Relaxed structures: R-3m KTbS2(10-14) on F-43m InP(110)

2 cells of KTbS2(10-14) on 3 of InP(110), with [1-210] along [1-10]; the film is strained by +3.1% and +2.2% in the plane and −0.8% along its normal. The learned potential PET-MAD placed the film on the substrate, for up to three pairs of terminations. DFT then relaxed up to 6 Å on each side of the interface, with the rest of the substrate held and the rest of the film rigid, and the same atoms of each slab alone.

The interface (33 In, 14 K, 33 P, 28 S and 14 Tb atoms), relaxed in r2SCAN+rVV10:
122
Lattice="4.162 0 0 0 17.658 0 0 0 56" pbc="T T F"
P 2.079 4.235 7.396
P 2.079 10.121 7.396
P 2.079 16.007 7.396
In 4.16 5.468 8.057
In 4.16 11.354 8.057
In 4.16 17.24 8.057
In 2.084 2.93 9.616
In 2.084 8.816 9.616
In 2.084 14.702 9.616
P 0.002 1.466 9.716
P 0.002 7.352 9.716
P 0.002 13.238 9.716
P 2.082 4.383 11.75
In 0.002 5.865 11.81
P 2.082 10.269 11.75
In 0.002 11.752 11.81
P 2.082 16.155 11.75
In 0.002 17.637 11.81
P 0 1.472 13.856
In 2.081 2.943 13.856
P 0 7.357 13.856
In 2.081 8.829 13.856
P 0 13.243 13.856
In 2.081 14.715 13.856
In 0 0 15.937
P 2.081 4.415 15.937
In 0 5.886 15.937
P 2.081 10.3 15.937
In 0 11.772 15.937
P 2.081 16.186 15.937
P 0 1.472 18.018
In 2.081 2.943 18.018
P 0 7.357 18.018
In 2.081 8.829 18.018
P 0 13.243 18.018
In 2.081 14.715 18.018
In 0 0 20.099
P 2.081 4.415 20.099
In 0 5.886 20.099
P 2.081 10.3 20.099
In 0 11.772 20.099
P 2.081 16.186 20.099
P 0 1.472 22.18
In 2.081 2.943 22.18
P 0 7.357 22.18
In 2.081 8.829 22.18
P 0 13.243 22.18
In 2.081 14.715 22.18
P 2.078 4.493 24.182
In 4.158 17.558 24.169
In 4.159 5.952 24.318
P 2.079 10.274 24.312
In 4.16 11.8 24.3
P 2.077 16.142 24.264
In 2.08 2.831 26.057
P 0 1.43 26.174
P 4.161 13.406 26.315
In 2.067 8.801 26.429
P 4.148 7.28 26.544
In 2.082 14.874 26.504
In 4.132 11.769 28.215
In 0.022 0.042 28.27
P 2.061 3.952 28.269
In 4.142 5.317 28.264
P 2.052 10.316 28.44
P 2.107 16.29 28.643
S 4.119 12.999 30.514
K 2.048 7.419 30.74
S 4.135 1.324 30.91
Tb 2.053 3.168 30.998
S 4.136 5.081 30.96
Tb 2.041 11.287 31.078
K 0.131 15.908 31.126
S 4.124 9.518 31.349
S 2.047 2.813 33.737
Tb 4.125 0.961 33.845
S 2.038 11.564 33.798
K 4.106 13.974 33.878
S 2.045 16.703 33.932
K 4.124 5.418 33.955
Tb 4.121 9.639 33.967
S 2.041 7.796 34.111
S 4.123 0.836 36.66
S 4.123 9.665 36.66
K 2.041 3.38 36.822
Tb 2.041 7.794 36.822
K 2.041 12.209 36.822
Tb 2.041 16.623 36.822
S 4.121 5.921 36.986
S 4.121 14.75 36.986
S 2.042 7.738 39.581
S 2.042 16.567 39.581
K 4.122 1.452 39.743
Tb 4.122 5.866 39.743
K 4.122 10.281 39.743
Tb 4.122 14.695 39.743
S 2.04 3.993 39.907
S 2.04 12.822 39.907
S 4.123 5.81 42.503
S 4.123 14.639 42.503
Tb 2.041 3.939 42.665
K 2.041 8.353 42.665
Tb 2.041 12.768 42.665
K 2.041 17.182 42.665
S 4.121 2.065 42.829
S 4.121 10.894 42.829
S 2.041 3.904 45.428
S 2.041 12.733 45.428
Tb 4.122 2.057 45.593
K 4.121 6.4 45.589
Tb 4.122 10.886 45.593
K 4.121 15.229 45.589
S 2.038 0.144 45.655
S 2.038 8.973 45.655
S 4.122 1.905 48.32
Tb 2.04 8.816 48.279
S 4.122 10.734 48.32
Tb 2.04 17.645 48.279
K 2.044 4.494 48.626
S 4.122 7.095 48.635
K 2.044 13.323 48.626
S 4.122 15.924 48.635

The strained slab of R-3m KTbS2(10-14) alone (14 K, 28 S and 14 Tb atoms), relaxed in r2SCAN+rVV10:
56
Lattice="4.162 0 0 0 17.658 0 0 0 32" pbc="T T F"
S 4.118 4.66 7.106
K 2.037 7.257 7.093
S 4.119 13.489 7.107
K 2.041 16.086 7.095
S 4.119 1.012 7.405
S 4.119 9.84 7.404
Tb 2.037 2.926 7.459
Tb 2.037 11.755 7.46
Tb 4.119 0.85 10.145
S 2.037 2.769 10.082
Tb 4.119 9.678 10.145
S 2.037 11.598 10.082
K 4.12 5.341 10.158
K 4.118 14.171 10.158
S 2.038 7.832 10.299
S 2.038 16.662 10.299
S 4.12 0.845 12.917
S 4.12 9.674 12.917
K 2.037 3.388 13.079
Tb 2.038 7.802 13.079
K 2.037 12.217 13.079
Tb 2.038 16.631 13.079
S 4.118 5.929 13.244
S 4.118 14.758 13.244
S 2.039 7.746 15.839
S 2.039 16.575 15.839
K 4.118 1.46 16.001
Tb 4.119 5.875 16.001
K 4.118 10.289 16.001
Tb 4.119 14.704 16.001
S 2.037 4.001 16.165
S 2.037 12.83 16.165
S 4.12 5.818 18.761
S 4.12 14.647 18.761
Tb 2.038 3.947 18.922
K 2.037 8.361 18.923
Tb 2.038 12.776 18.922
K 2.037 17.191 18.923
S 4.118 2.074 19.087
S 4.118 10.903 19.087
S 2.037 3.912 21.686
S 2.037 12.741 21.686
K 4.118 6.408 21.846
K 4.118 15.237 21.846
S 2.035 0.152 21.913
Tb 4.119 2.065 21.85
S 2.035 8.981 21.913
Tb 4.119 10.894 21.85
Tb 2.037 8.824 24.536
Tb 2.037 17.653 24.536
S 4.119 1.913 24.578
S 4.119 10.742 24.578
K 2.04 4.502 24.883
S 4.118 7.103 24.893
K 2.04 13.331 24.883
S 4.118 15.932 24.893
